Relaxed structures: RuBi2O6

Biaxial strain was applied to RuBi2O6 in the (100) plane. Positive strain is tensile. Indices refer to the conventional cell of the ordered crystal (C2/m). The atoms and the rest of the lattice relaxed, so that the only stress is the imposed one.

RuBi2O6 (C2/m), relaxed in PBEsol (VASP):
{"group": "C2/m", "cell": {"a": 15.963, "b": 3.756, "c": 8.021, "beta": 101.73}, "sites": [["Bi", "4i", 0.1612, 0, 0.0727], ["Bi", "4i", 0.1772, 0, 0.6057], ["O", "4i", 0.0051, 0, 0.703], ["O", "4i", 0.0775, 0.5, 0.5231], ["O", "4i", 0.0861, 0.5, 0.1916], ["O", "4i", 0.1049, 0.5, 0.8569], ["O", "4i", 0.2335, 0, 0.3657], ["O", "4i", 0.2492, 0.5, 0.1201], ["Ru", "4i", 0.0034, 0.5, 0.703]]}

RuBi2O6 (C2/m), -1.6% biaxial strain in the (100) plane, relaxed in r2SCAN (VASP):
{"group": "C2/m", "cell": {"a": 16.211, "b": 3.725, "c": 7.927, "beta": 101.3}, "sites": [["Bi", "4i", 0.162, 0, 0.0712], ["Bi", "4i", 0.1773, 0, 0.6078], ["O", "4i", 0.0061, 0, 0.708], ["O", "4i", 0.0762, 0.5, 0.5153], ["O", "4i", 0.0796, 0.5, 0.1766], ["O", "4i", 0.1101, 0.5, 0.8407], ["O", "4i", 0.2329, 0, 0.3655], ["O", "4i", 0.2461, 0.5, 0.119], ["Ru", "4i", 0.0044, 0.5, 0.7068]]}

RuBi2O6 (C2/m), -1.6% biaxial strain in the (100) plane, relaxed in PBEsol (VASP):
{"group": "C2/m", "cell": {"a": 16.211, "b": 3.696, "c": 7.893, "beta": 100.81}, "sites": [["Bi", "4i", 0.161, 0, 0.0726], ["Bi", "4i", 0.1774, 0, 0.6087], ["O", "4i", 0.0066, 0, 0.7072], ["O", "4i", 0.0763, 0.5, 0.5195], ["O", "4i", 0.0842, 0.5, 0.1875], ["O", "4i", 0.1067, 0.5, 0.8533], ["O", "4i", 0.2339, 0, 0.3665], ["O", "4i", 0.248, 0.5, 0.1201], ["Ru", "4i", 0.0048, 0.5, 0.705]]}

RuBi2O6 (C2/m), -0.8% biaxial strain in the (100) plane, relaxed in r2SCAN (VASP):
{"group": "C2/m", "cell": {"a": 16.063, "b": 3.755, "c": 7.991, "beta": 101.68}, "sites": [["Bi", "4i", 0.1618, 0, 0.0706], ["Bi", "4i", 0.1772, 0, 0.6072], ["O", "4i", 0.0051, 0, 0.7056], ["O", "4i", 0.077, 0.5, 0.5153], ["O", "4i", 0.079, 0.5, 0.1741], ["O", "4i", 0.1102, 0.5, 0.8389], ["O", "4i", 0.2321, 0, 0.3648], ["O", "4i", 0.246, 0.5, 0.1186], ["Ru", "4i", 0.0034, 0.5, 0.7057]]}

RuBi2O6 (C2/m), -0.8% biaxial strain in the (100) plane, relaxed in PBEsol (VASP):
{"group": "C2/m", "cell": {"a": 16.088, "b": 3.726, "c": 7.957, "beta": 101.27}, "sites": [["Bi", "4i", 0.1611, 0, 0.0726], ["Bi", "4i", 0.1773, 0, 0.6072], ["O", "4i", 0.0058, 0, 0.7051], ["O", "4i", 0.0769, 0.5, 0.5213], ["O", "4i", 0.0851, 0.5, 0.1895], ["O", "4i", 0.1058, 0.5, 0.8552], ["O", "4i", 0.2337, 0, 0.3661], ["O", "4i", 0.2486, 0.5, 0.1201], ["Ru", "4i", 0.0041, 0.5, 0.704]]}

RuBi2O6 (C2/m), +0.8% biaxial strain in the (100) plane, relaxed in r2SCAN (VASP):
{"group": "C2/m", "cell": {"a": 15.779, "b": 3.816, "c": 8.12, "beta": 102.32}, "sites": [["Bi", "4i", 0.1619, 0, 0.0708], ["Bi", "4i", 0.177, 0, 0.606], ["O", "4i", 0.003, 0, 0.7011], ["O", "4i", 0.0785, 0.5, 0.5153], ["O", "4i", 0.0786, 0.5, 0.1716], ["O", "4i", 0.11, 0.5, 0.8362], ["O", "4i", 0.231, 0, 0.3638], ["O", "4i", 0.2461, 0.5, 0.118], ["Ru", "4i", 0.0016, 0.5, 0.7038]]}

RuBi2O6 (C2/m), +0.8% biaxial strain in the (100) plane, relaxed in PBEsol (VASP):
{"group": "C2/m", "cell": {"a": 15.84, "b": 3.786, "c": 8.085, "beta": 102.17}, "sites": [["Bi", "4i", 0.1615, 0, 0.0729], ["Bi", "4i", 0.177, 0, 0.6044], ["O", "4i", 0.0045, 0, 0.7008], ["O", "4i", 0.0781, 0.5, 0.5244], ["O", "4i", 0.0868, 0.5, 0.1933], ["O", "4i", 0.1042, 0.5, 0.8579], ["O", "4i", 0.2332, 0, 0.3653], ["O", "4i", 0.2498, 0.5, 0.1202], ["Ru", "4i", 0.0028, 0.5, 0.702]]}

RuBi2O6 (C2/m), +1.6% biaxial strain in the (100) plane, relaxed in r2SCAN (VASP):
{"group": "C2/m", "cell": {"a": 15.644, "b": 3.846, "c": 8.185, "beta": 102.56}, "sites": [["Bi", "4i", 0.1622, 0, 0.0719], ["Bi", "4i", 0.1768, 0, 0.6054], ["O", "4i", 0.0021, 0, 0.6989], ["O", "4i", 0.0786, 0.5, 0.1708], ["O", "4i", 0.0792, 0.5, 0.5149], ["O", "4i", 0.11, 0.5, 0.8345], ["O", "4i", 0.2306, 0, 0.3633], ["O", "4i", 0.2463, 0.5, 0.1179], ["Ru", "4i", 0.0008, 0.5, 0.7029]]}

RuBi2O6 (C2/m), +1.6% biaxial strain in the (100) plane, relaxed in PBEsol (VASP):
{"group": "C2/m", "cell": {"a": 15.722, "b": 3.816, "c": 8.15, "beta": 102.6}, "sites": [["Bi", "4i", 0.1618, 0, 0.0732], ["Bi", "4i", 0.1769, 0, 0.603], ["O", "4i", 0.004, 0, 0.6985], ["O", "4i", 0.0788, 0.5, 0.5258], ["O", "4i", 0.0876, 0.5, 0.1952], ["O", "4i", 0.1036, 0.5, 0.8589], ["O", "4i", 0.233, 0, 0.3648], ["O", "4i", 0.2496, 0, 0.8797], ["Ru", "4i", 0.0022, 0.5, 0.701]]}

RuBi2O6 (C2/m), +1.6% biaxial strain in the (100) plane, other dimensions held, relaxed in r2SCAN (VASP):
{"group": "C2/m", "cell": {"a": 15.929, "b": 3.846, "c": 8.185, "beta": 102.19}, "sites": [["Bi", "4i", 0.164, 0, 0.0753], ["Bi", "4i", 0.1764, 0, 0.6041], ["O", "4i", 0.0023, 0, 0.6989], ["O", "4i", 0.0782, 0.5, 0.5174], ["O", "4i", 0.0812, 0.5, 0.1793], ["O", "4i", 0.107, 0.5, 0.8379], ["O", "4i", 0.2324, 0, 0.3649], ["O", "4i", 0.2474, 0.5, 0.119], ["Ru", "4i", 0.0012, 0.5, 0.7026]]}

RuBi2O6 (C2/m), +1.6% biaxial strain in the (100) plane, other dimensions held, relaxed in PBEsol (VASP):
{"group": "C2/m", "cell": {"a": 15.973, "b": 3.816, "c": 8.15, "beta": 101.91}, "sites": [["Bi", "4i", 0.1631, 0, 0.0759], ["Bi", "4i", 0.1768, 0, 0.6034], ["O", "4i", 0.0042, 0, 0.6991], ["O", "4i", 0.0777, 0.5, 0.525], ["O", "4i", 0.0874, 0.5, 0.1971], ["O", "4i", 0.1021, 0.5, 0.8577], ["O", "4i", 0.2342, 0, 0.3661], ["O", "4i", 0.2497, 0, 0.8793], ["Ru", "4i", 0.0027, 0.5, 0.7013]]}
